Relaxed structures from a DFT study of interstitial O near the interface of amorphous Al2O3 on amorphous InGaZnO4

They can include metastable forms and reference structures, such as a clean host or a free molecule. Learned potentials proposed many of the starting structures, and made any amorphous part.

A periodic cell (Al104Ga40In40O317Zn40), relaxed in HSE06:
541
Lattice="11 11 0 -11 11 0 0 0 25.6374" pbc="T T T"
O -3.421 9.469 0.221
O 7.584 9.467 0.204
O 0.269 9.913 0.235
O 0.26 20.908 0.204
Ga -2.693 3.752 0.299
Ga -2.694 14.762 0.304
In 2.593 3.969 0.484
In 2.583 14.95 0.484
O -5.306 7.194 0.625
O 5.707 7.198 0.638
Zn -4.075 11.238 0.655
Zn 6.926 11.227 0.659
Zn 3.551 11.547 0.667
Zn -7.461 11.565 0.656
In -7.428 7.518 1.048
In -1.59 9.08 1.048
In -1.588 20.079 1.038
O -2.015 5.335 1.053
In -0.04 6.136 1.148
In 3.589 7.531 1.07
O 1.397 7.713 1.116
Ga -5.304 16.319 1.078
O -2.013 16.333 1.074
Ga 5.686 16.311 1.055
In -0.038 17.137 1.141
O 1.391 18.718 1.093
O -5.149 14.237 1.174
O 5.841 14.225 1.166
O 3.843 5.41 1.287
O 3.835 16.398 1.278
O -7.645 9.812 1.547
O -1.911 2.694 1.611
Zn 0.002 2.881 1.613
O 3.346 9.811 1.585
O -7.934 13.229 1.623
O 3.053 13.209 1.627
O -1.922 13.693 1.618
Zn -0.013 13.889 1.613
O 0.39 0.949 1.711
O 0.391 11.963 1.725
Zn 1.467 9.646 1.826
Zn -9.526 9.664 1.784
O 0.921 4.476 2.184
O 0.928 15.469 2.17
O -5.168 11.31 2.323
O 5.82 11.296 2.318
O -1.341 7.534 2.511
O -2.191 10.574 2.476
O 8.81 10.576 2.457
O -1.336 18.534 2.503
Ga -5.17 13.129 2.574
Ga 5.831 13.114 2.567
O -4.622 5.573 2.842
Zn -2.564 5.797 2.901
O -4.609 16.581 2.87
Zn -2.553 16.816 2.927
O -6.708 7.707 3.053
O 4.311 7.705 3.081
Ga -0.629 11.299 3.084
Ga 10.374 11.288 3.083
In -6.693 9.883 3.419
Ga -8.128 13.039 3.423
Ga 2.842 13.02 3.424
Zn -2.117 2.847 3.528
O 0.408 9.726 3.486
In 4.279 9.884 3.468
Zn -2.138 13.884 3.528
O 0.43 20.723 3.451
O 1.07 6.716 3.703
O 1.092 17.712 3.663
O -3.824 13.075 3.829
O 7.179 13.068 3.818
Ga -0.25 7.974 3.941
O -6.38 13.694 3.884
O 4.598 13.668 3.864
Zn 4.989 15.678 3.948
Ga -0.227 18.972 3.919
Ga 1.351 4.87 3.971
Zn -5.986 15.702 4.005
Ga 1.369 15.874 3.951
In -3.614 10.927 4.129
In 7.389 10.923 4.128
O 2.904 11.348 4.121
O -8.04 11.353 4.072
O -1.712 4.568 4.238
Zn 2.889 7.12 4.253
In -4.997 7.334 4.277
In 6.037 7.353 4.324
O -1.695 15.579 4.266
Zn 2.895 18.123 4.27
O 1.659 3.005 4.355
O -4.948 9.387 4.371
O 6.032 9.401 4.401
O 1.645 14.009 4.359
O -0.862 1.449 4.486
O -0.881 12.47 4.48
O 3.217 5.187 4.581
O 3.219 16.183 4.563
O -3.12 6.924 4.998
Zn -9.336 10.179 4.955
Zn 1.608 10.183 5.028
O -3.085 17.957 5.05
O -7.994 8.824 5.139
O 2.961 8.828 5.13
O -2.248 10.096 5.499
O 8.775 10.097 5.452
Ga -5.291 13.425 5.515
Ga 5.664 13.412 5.496
O 6.138 15.215 5.515
O -4.823 15.228 5.566
Zn 0.166 2.904 5.668
O -0.388 8.121 5.733
Zn 0.128 13.982 5.67
O -0.306 19.131 5.701
O 0.848 4.915 5.877
In -2.773 5.03 5.918
O 6.456 11.843 5.887
O -4.444 11.884 5.936
O 0.868 15.926 5.871
In -2.724 16.075 5.97
O 5.04 6.84 6.137
O -5.955 6.85 6.116
In 2.798 4.087 6.399
In 2.786 15.054 6.379
In 9.842 11.451 6.546
In -1.242 11.57 6.485
In -2.363 8.252 6.552
O 4.112 13.341 6.599
O -6.862 13.361 6.602
In -2.253 19.32 6.632
Zn 0.247 6.54 6.701
O -9.995 10.823 6.652
O 0.812 10.754 6.719
Zn 0.315 17.569 6.707
In 3.828 8.28 6.943
O -1.221 2.56 7.043
In -7.127 8.303 6.964
O -1.268 13.624 7.036
Zn -8.268 11.944 7.097
Zn 2.716 11.945 7.118
O 1.529 2.604 7.205
O 1.485 13.553 7.189
Zn -5.387 5.386 7.34
O -6.807 10.394 7.32
O 4.111 10.381 7.309
O -1.64 6.322 7.354
Zn -5.331 16.402 7.385
O -1.552 17.354 7.364
O 1.69 7.7 7.609
In 6.309 10.817 7.637
O 1.722 18.703 7.649
O -3.579 4.424 7.737
In -4.639 10.845 7.679
O -3.943 8.842 7.797
O 7.048 8.833 7.815
O -3.515 15.509 7.813
Ga 0.841 20.353 7.825
Ga 0.785 9.321 7.902
O 3.974 15.505 8.034
O 3.994 4.53 8.07
O -2.573 11.461 8.147
O 8.321 11.497 8.061
O -0.943 20.46 8.151
In -2.904 13.611 8.515
In 8.062 13.561 8.45
O -0.9 9.074 8.636
Ga -6.612 13.697 8.562
Ga 4.386 13.709 8.578
O -4.914 12.935 8.66
O 6.052 12.887 8.664
In 0.204 3.049 8.764
In 0.26 14.024 8.821
Zn -2.51 5.536 8.978
O 4.151 8.313 9.039
Zn -2.296 16.576 9.012
O -6.793 8.341 9.058
O -7.687 12.153 9.103
O 3.304 12.153 9.119
O -5.097 6.109 9.226
Ga -7.114 10.228 9.213
Ga 3.847 10.207 9.201
O 5.865 6.122 9.292
O -9.047 9.758 9.325
O 1.928 9.761 9.357
O -0.052 1.143 9.489
O -1.619 3.822 9.616
Zn 2.152 7.616 9.584
In -4.704 8.14 9.614
In 6.262 8.14 9.619
O -0.041 12.105 9.566
O -1.522 14.818 9.644
Zn 2.117 18.667 9.653
O -5.291 10.411 9.817
O 5.662 10.353 9.804
In 9.4 10.844 9.755
O 1.58 3.912 10.037
In -1.652 10.942 9.974
O 1.674 14.881 10.045
Ga -1.07 7.918 10.128
Zn -9.394 11.495 10.11
Ga 4.523 5.283 10.207
O -2.726 7.072 10.202
Zn 1.651 11.51 10.165
Ga 4.632 16.3 10.268
O -2.752 18.005 10.31
O 0.393 6.894 10.39
O -6.567 14.42 10.373
O 4.495 14.437 10.377
Zn 6.188 12.187 10.535
O 0.361 17.892 10.544
Zn -4.85 12.289 10.552
O 8.142 12.428 10.562
O -2.899 12.536 10.586
O 3.091 6.41 10.736
O 3.166 17.446 10.735
Ga -1.178 18.742 10.984
O -0.818 20.555 11.148
Ga 2.801 3.019 11.184
Ga 2.871 14.012 11.221
O -1.293 9.381 11.295
In -1.9 2.892 11.626
In 1.092 5.285 11.597
In 1.216 16.311 11.636
O -8.831 12.391 11.681
O 2.182 12.404 11.742
In -1.771 13.846 11.742
O 3.352 9.338 11.848
O -7.541 9.364 11.803
Zn -3.776 17.021 11.805
Zn -3.511 6.288 11.948
Ga -6.749 7.506 11.929
Ga 4.145 7.474 11.948
O -5.054 8.445 11.942
O 5.269 5.849 11.954
O -5.581 5.905 11.951
O 5.847 8.414 11.979
O -5.718 12.208 12.238
O 5.296 12.171 12.219
O -0.106 3.436 12.321
Zn -5.894 10.31 12.315
O -0.056 14.727 12.305
O -2.852 4.564 12.411
Zn 4.988 10.293 12.368
O -2.937 15.446 12.396
O 2.857 15.253 12.548
O 2.717 4.221 12.55
O -2.056 19.231 12.639
O -0.873 12.096 12.803
O 10.295 11.628 12.958
Ga 1.046 1.257 13.1
Ga -1.221 8.922 13.087
Ga 0.949 12.273 13.092
Ga -0.718 20.708 13.127
O -2.698 7.731 13.216
Ga 2.265 9.1 13.347
Zn 4.277 4.835 13.431
O 0.527 8.245 13.394
Ga -8.524 9.152 13.37
Zn 4.41 15.883 13.411
O -2.901 18.365 13.409
O 3.234 7.331 13.511
O 3.381 18.387 13.515
O 0.702 19.458 13.461
O 0.406 5.557 13.576
O 0.586 16.69 13.646
Ga -5.071 13.015 13.713
Ga 5.991 12.985 13.671
O 7.865 13.136 13.686
Ga -4.3 8.421 13.776
Ga 6.552 8.363 13.788
O 1.513 10.735 13.939
O -3.226 13.172 13.861
O -9.241 10.796 13.963
O -5.168 14.819 14.001
O 5.924 14.789 13.988
Al 0.015 3.92 14.082
Al -3.227 4.039 14.054
O 6.233 10.132 14.082
O -4.724 10.17 14.072
Al -3.269 15.033 14.081
Al 0.077 15.057 14.092
O 1.016 13.562 14.341
O 0.962 2.469 14.406
Al 0.605 6.922 14.592
O -1.513 9.92 14.581
Al 0.685 18.088 14.624
O 9.501 9.961 14.788
In -1.693 12.047 14.802
O -1.559 14.881 14.85
O -1.587 3.724 14.892
In 9.305 12.071 14.905
O -3.511 5.551 15.05
O 3.083 9.2 15.118
O -3.583 16.522 15.091
O -5.214 7.587 15.248
O -7.753 9.23 15.165
Al -7.291 7.491 15.337
Al 3.6 7.469 15.333
O 5.685 7.559 15.262
O 5.321 12.431 15.348
O 4.168 16.678 15.337
O 4.09 5.662 15.354
O -5.696 12.419 15.392
O -0.805 7.215 15.584
O -0.749 18.233 15.62
O 1.928 6.716 15.684
Al -8.943 10.415 15.713
Al 1.94 10.422 15.682
Al -4.802 10.912 15.674
Al 6.16 10.897 15.679
O 2.023 17.79 15.709
Al -5.144 5.676 15.841
O 3.06 3.381 15.862
O 3.088 14.408 15.851
Al -5.219 16.658 15.865
Al -1.16 8.951 16.026
Al -2.313 17.455 15.972
Al 1.409 2.508 16.14
O 0.649 4.251 16.084
Al 2.432 5.026 16.104
Al -2.356 6.478 16.07
Al 1.414 13.537 16.085
O 0.685 15.285 16.086
Al 2.464 16.062 16.076
O -3.169 11.305 16.236
O 7.764 11.354 16.246
Al -1.13 19.929 16.17
O 2.232 11.998 16.313
O -2.784 8.234 16.39
O 0.448 9.655 16.396
O -8.745 11.993 16.371
O -0.479 12.889 16.441
Al -6.416 13.728 16.434
Al 4.608 13.746 16.406
O -2.81 19.164 16.381
O 0.569 20.604 16.367
O -0.458 1.867 16.552
Al -1.17 3.574 16.712
Al -1.195 14.582 16.663
O -5.43 9.736 16.813
O 5.527 9.708 16.803
O -5.275 15.065 16.791
O 5.77 15.08 16.773
Al -4.459 8.206 16.95
Al 6.518 8.169 16.95
O -2.055 5.14 17.215
O -2.929 13.821 17.243
O -2.078 16.161 17.199
O -7.005 7.642 17.315
O 3.899 7.643 17.292
O 8.089 13.807 17.29
O -4.317 6.369 17.376
O -4.43 17.349 17.416
Al -3.707 4.323 17.639
Al -3.73 15.344 17.613
O -8.231 10.153 17.719
O 2.716 10.155 17.686
Al 4.171 9.283 17.842
Al -3.101 12.162 17.779
Al 7.874 12.153 17.809
O 2.49 5.21 17.869
Al -6.773 9.292 17.854
O 4.299 12.915 17.92
O 2.519 16.224 17.851
O -6.704 12.922 17.96
O 1.544 2.585 18.094
Al 0.968 9.578 18.108
Al 2.628 12.05 18.142
O 1.536 13.584 18.059
Al 1.028 20.572 18.081
Al -8.357 12.053 18.185
Al 2.748 17.877 18.344
Al 2.713 6.863 18.368
O -0.671 3.519 18.533
O -0.681 14.517 18.488
O -0.827 20.081 18.471
Al -0.119 1.779 18.634
O 1.366 7.944 18.588
O -0.801 9.097 18.619
Al -0.111 12.799 18.649
Al 1.149 15.314 18.621
O 1.382 18.942 18.588
Al 1.146 4.301 18.68
O -4.257 8.479 18.73
O 6.73 8.475 18.724
O -4.505 11.535 18.662
O 6.468 11.518 18.664
O -10.127 11.191 18.827
O 0.871 11.213 18.835
O -1.672 11.824 18.756
O 9.316 11.796 18.756
O 0.122 5.75 18.941
O 0.109 16.747 18.881
Al -1.539 5.049 19.241
Al -3.789 6.773 19.167
Al -1.551 16.049 19.205
Al -3.804 17.762 19.158
O -3.53 4.739 19.349
Al -0.31 7.443 19.313
O -3.535 15.737 19.335
O -2.064 17.834 19.344
Al -0.311 18.427 19.262
O -2.056 6.828 19.353
Al -5.875 12.501 19.491
Al 5.105 12.497 19.475
O -6.436 9.342 19.64
O 4.537 9.334 19.627
Al 9.479 10.275 19.627
Al -1.519 10.321 19.671
Al -4.613 9.963 19.803
Al 6.37 9.95 19.793
O -7.664 11.878 19.916
O 3.336 11.878 19.882
O 3.465 6.723 19.961
O 3.474 17.736 19.951
O 1.875 15.252 20.334
O 0.449 1.905 20.446
O 1.886 4.236 20.367
O -5.046 6.38 20.361
O 5.953 6.38 20.376
O 0.453 12.925 20.447
O 7.995 10.15 20.489
O -3.006 10.179 20.517
O -5.01 13.796 20.468
O 5.977 13.796 20.451
Al -6.142 7.761 20.745
Al 4.846 7.757 20.744
Al -10.027 11.19 20.709
Al 0.97 11.209 20.726
O -8.937 9.749 20.842
Al -4.843 15.615 20.798
Al 6.15 15.617 20.797
O 2.053 9.76 20.854
Al 3.747 10.459 20.946
O -5.428 11.346 20.892
O 5.559 11.345 20.886
O -1.228 15.702 20.934
O -1.233 4.704 20.966
O 0.099 7.478 21.037
Al -7.245 10.45 20.956
O 0.1 18.476 20.988
Al 2.954 5.468 21.082
O -0.564 10.398 21.102
Al 2.952 16.474 21.054
O -0.552 21.342 21.054
Al 1.297 2.986 21.482
O -4.787 8.776 21.459
O 6.192 8.788 21.451
Al 1.303 14.01 21.469
O 4.374 15.568 21.638
O 4.378 4.56 21.651
Al 0.06 5.775 21.827
Al 1.658 8.176 21.784
Al -4.393 12.657 21.823
Al 6.591 12.657 21.811
Al 0.054 16.782 21.794
Al 1.658 19.169 21.757
O -7.379 8.261 21.994
O 3.611 8.255 22.003
Al -3.404 9.619 22.142
Al 7.588 9.616 22.122
O 1.823 17.289 22.138
O 1.829 6.285 22.164
O 8.252 13.343 22.242
O -3.819 4.852 22.309
O -2.733 13.345 22.252
O -3.811 15.848 22.309
Al -2.139 4.192 22.4
Al -2.124 15.202 22.387
O -10.011 11.457 22.521
O 0.998 11.48 22.537
O -8.313 13.444 22.508
O 2.69 13.46 22.497
O 0.45 3.978 22.638
O 0.443 14.986 22.628
O -7.139 10.928 22.76
O 3.86 10.935 22.754
Al -0.391 10.25 22.88
Al -6.856 14.347 22.917
Al 4.145 14.362 22.913
Al -0.401 21.23 22.851
O -1.937 9.078 22.994
O 9.055 9.072 22.971
O -4.004 11.106 23.009
O 6.994 11.105 22.994
O -1.207 5.934 23.106
O -5.391 13.379 23.131
O 5.605 13.385 23.123
O -1.215 16.939 23.072
O 0.77 8.87 23.282
Al -8.544 11.839 23.297
Al 2.467 11.858 23.305
O 0.757 19.849 23.255
O -5.963 6.464 23.583
O 5.037 6.462 23.593
Al -6.846 7.931 23.621
Al 4.15 7.925 23.629
Al -4.421 5.767 23.709
Al 5.351 10.842 23.719
Al -5.648 10.851 23.727
Al -4.422 16.761 23.708
Al -1.718 18.461 23.746
Al -1.712 7.464 23.763
Al -2.294 12.732 23.869
Al 8.691 12.717 23.856
O -1.692 3.537 24.189
O -3.413 7.169 24.184
O -5.63 9.142 24.236
O 5.369 9.137 24.234
O -1.007 11.534 24.184
O 9.983 11.524 24.157
O -1.682 14.548 24.197
O -3.415 18.164 24.177
Al 0.094 3.927 24.325
Al 0.104 14.929 24.319
O -6.931 14.48 24.679
O 4.064 14.475 24.677
O 2.831 19.055 24.742
O 2.838 8.059 24.764
Al 1.049 8.402 25.013
O -8.869 11.532 24.954
O 2.143 11.533 24.962
Al 5.715 13.642 25.019
Al -5.279 13.653 25.024
Al 1.04 19.392 24.989
O -4.307 4.617 25.098
O -4.304 15.619 25.102
O 1.003 5.121 25.219
O -0.725 7.668 25.225
Al -4.441 8.226 25.182
Al 6.562 8.221 25.177
O -5.801 11.819 25.221
O 5.197 11.81 25.213
O -3.492 12.965 25.177
O 7.503 12.958 25.173
O 1.005 16.128 25.209
O -0.732 18.659 25.209
O 0.556 2.56 25.322
O 0.573 13.568 25.326
Al 0.421 0.739 25.479
Al 0.437 11.743 25.495
